Relaxed structures from a DFT study of Co(CO) adsorbed on Si-terminated CoSi2(111)

They can include metastable forms and reference structures, such as a clean host or a free molecule. Learned potentials proposed many of the starting structures, and made any amorphous part.

A slab (CCo37OSi72), relaxed in rev-vdW-DF2 with the first 54 atoms held:
111
Lattice="11.3475 0 0 -5.6737 9.8272 0 0 0 27.5" pbc="T T F"
Si 0 2.184 6
Si 3.783 2.184 6
Si 7.565 2.184 6
Si -1.891 5.46 6
Si 1.891 5.46 6
Si 5.674 5.46 6
Si -3.782 8.735 6
Si 0 8.735 6
Si 3.783 8.735 6
Co 1.891 1.092 6.772
Co 5.674 1.092 6.772
Co 9.456 1.092 6.772
Co 0 4.368 6.772
Co 3.783 4.368 6.772
Co 7.565 4.368 6.772
Co -1.891 7.643 6.772
Co 1.891 7.643 6.772
Co 5.674 7.643 6.772
Si 0 0 7.544
Si 3.783 0 7.544
Si 7.565 0 7.544
Si -1.891 3.276 7.544
Si 1.891 3.276 7.544
Si 5.674 3.276 7.544
Si -3.783 6.552 7.544
Si 0 6.552 7.544
Si 3.783 6.552 7.544
Si 1.891 1.092 9.088
Si 5.674 1.092 9.088
Si 9.456 1.092 9.088
Si 0 4.368 9.088
Si 3.783 4.368 9.088
Si 7.565 4.368 9.088
Si -1.891 7.643 9.088
Si 1.891 7.643 9.088
Si 5.674 7.643 9.088
Co 0 0 9.861
Co 3.783 0 9.861
Co 7.565 0 9.861
Co -1.891 3.276 9.861
Co 1.891 3.276 9.861
Co 5.674 3.276 9.861
Co -3.783 6.552 9.861
Co 0 6.552 9.861
Co 3.783 6.552 9.861
Si 0 2.184 10.633
Si 3.783 2.184 10.633
Si 7.565 2.184 10.633
Si -1.891 5.46 10.633
Si 1.891 5.46 10.633
Si 5.674 5.46 10.633
Si -3.782 8.735 10.633
Si 0 8.735 10.633
Si 3.783 8.735 10.633
Si -1.859 3.253 12.195
Si 1.928 3.254 12.198
Si 5.702 3.253 12.197
Si -3.754 6.535 12.195
Si 0.036 6.535 12.195
Si 3.814 6.53 12.179
Si -5.639 9.81 12.179
Si -1.858 9.813 12.197
Si 1.919 9.811 12.177
Co 0.034 2.162 12.944
Co 7.588 2.161 12.944
Co -1.864 5.443 12.929
Co 1.927 5.441 12.944
Co 5.695 5.439 12.941
Co -3.754 8.727 12.941
Co 0.031 8.726 12.944
Co 3.809 8.72 12.92
Co 3.813 2.166 12.957
Si 1.915 1.078 13.739
Si 5.698 1.077 13.743
Si 9.48 1.088 13.716
Si 0.026 4.352 13.706
Si 3.807 4.354 13.739
Si 7.584 4.351 13.705
Si -1.867 7.635 13.705
Si 1.906 7.624 13.716
Si 5.707 7.624 13.71
Si 3.809 8.72 15.141
Si -1.862 5.442 15.247
Si 0.018 2.157 15.262
Si 3.812 2.167 15.277
Si 7.603 2.156 15.263
Si 1.923 5.457 15.262
Si 5.697 5.457 15.26
Si -3.769 8.716 15.26
Si 0.042 8.716 15.262
Co 9.485 1.066 16.018
Co 0.036 4.346 16.004
Co 7.583 4.346 16.001
Co -1.864 7.638 16.001
Co 1.928 7.631 16.018
Co 5.689 7.634 16.013
Co 1.905 1.067 16.066
Co 5.717 1.067 16.072
Co 3.811 4.368 16.066
Si -1.868 3.271 16.664
Si 1.913 3.263 16.694
Si 5.697 3.263 16.697
Si -3.755 6.535 16.658
Si 0.015 6.533 16.664
Si -1.869 9.813 16.698
Si 0.046 0.002 16.84
Si 3.803 6.51 16.839
Si 1.893 9.826 16.846
Co 3.806 8.721 17.456
C 3.838 8.698 19.209
O 3.861 8.68 20.364

A slab (CCo37OSi72), relaxed in rev-vdW-DF2 with the first 54 atoms held:
111
Lattice="11.3475 0 0 -5.6737 9.8272 0 0 0 27.5" pbc="T T F"
Si 0 2.184 6
Si 3.783 2.184 6
Si 7.565 2.184 6
Si -1.891 5.46 6
Si 1.891 5.46 6
Si 5.674 5.46 6
Si -3.782 8.735 6
Si 0 8.735 6
Si 3.783 8.735 6
Co 1.891 1.092 6.772
Co 5.674 1.092 6.772
Co 9.456 1.092 6.772
Co 0 4.368 6.772
Co 3.783 4.368 6.772
Co 7.565 4.368 6.772
Co -1.891 7.643 6.772
Co 1.891 7.643 6.772
Co 5.674 7.643 6.772
Si 0 0 7.544
Si 3.783 0 7.544
Si 7.565 0 7.544
Si -1.891 3.276 7.544
Si 1.891 3.276 7.544
Si 5.674 3.276 7.544
Si -3.783 6.552 7.544
Si 0 6.552 7.544
Si 3.783 6.552 7.544
Si 1.891 1.092 9.088
Si 5.674 1.092 9.088
Si 9.456 1.092 9.088
Si 0 4.368 9.088
Si 3.783 4.368 9.088
Si 7.565 4.368 9.088
Si -1.891 7.643 9.088
Si 1.891 7.643 9.088
Si 5.674 7.643 9.088
Co 0 0 9.861
Co 3.783 0 9.861
Co 7.565 0 9.861
Co -1.891 3.276 9.861
Co 1.891 3.276 9.861
Co 5.674 3.276 9.861
Co -3.783 6.552 9.861
Co 0 6.552 9.861
Co 3.783 6.552 9.861
Si 0 2.184 10.633
Si 3.783 2.184 10.633
Si 7.565 2.184 10.633
Si -1.891 5.46 10.633
Si 1.891 5.46 10.633
Si 5.674 5.46 10.633
Si -3.782 8.735 10.633
Si 0 8.735 10.633
Si 3.783 8.735 10.633
Si -1.865 3.257 12.188
Si 1.922 3.258 12.193
Si 5.703 3.269 12.199
Si -3.758 6.537 12.193
Si 0.03 6.538 12.188
Si 3.815 6.535 12.18
Si -5.643 9.808 12.18
Si -1.871 9.805 12.199
Si 1.925 9.808 12.188
Co 0.026 2.162 12.933
Co 3.811 2.167 12.94
Co 7.589 2.161 12.94
Co -1.868 5.446 12.923
Co 1.923 5.448 12.933
Co 0.032 8.725 12.94
Co 3.816 8.716 12.929
Co 5.693 5.458 12.964
Co -3.772 8.719 12.964
Si 1.914 1.084 13.727
Si 5.694 1.08 13.73
Si 9.479 1.089 13.723
Si 0.022 4.355 13.693
Si 3.801 4.352 13.727
Si 7.585 4.351 13.712
Si -1.867 7.635 13.712
Si 1.905 7.625 13.723
Si 5.703 7.626 13.758
Si 3.826 8.71 15.146
Si 0.011 2.181 15.232
Si -1.856 5.439 15.225
Si 1.899 5.452 15.232
Si 3.81 2.168 15.259
Si 7.599 2.159 15.256
Si 5.7 5.472 15.289
Si -3.78 8.706 15.289
Si 0.039 8.718 15.257
Co 1.917 1.071 16.042
Co 9.475 1.063 16.047
Co 7.588 4.344 16.008
Co 0.027 4.352 15.995
Co 3.813 4.356 16.042
Co -1.859 7.635 16.008
Co 1.925 7.642 16.047
Co 5.706 1.073 16.05
Co 5.723 7.615 16.218
Si -1.864 3.275 16.682
Si 1.905 3.268 16.678
Si 5.701 3.254 16.692
Si -3.687 6.496 16.678
Si 0.014 6.529 16.682
Si -1.859 9.814 16.692
Si 7.548 0.01 16.816
Si 0.048 0.17 16.819
Si 3.659 6.425 16.82
Co 3.879 8.68 17.356
C 5.403 7.801 18.09
O 5.76 7.596 19.201
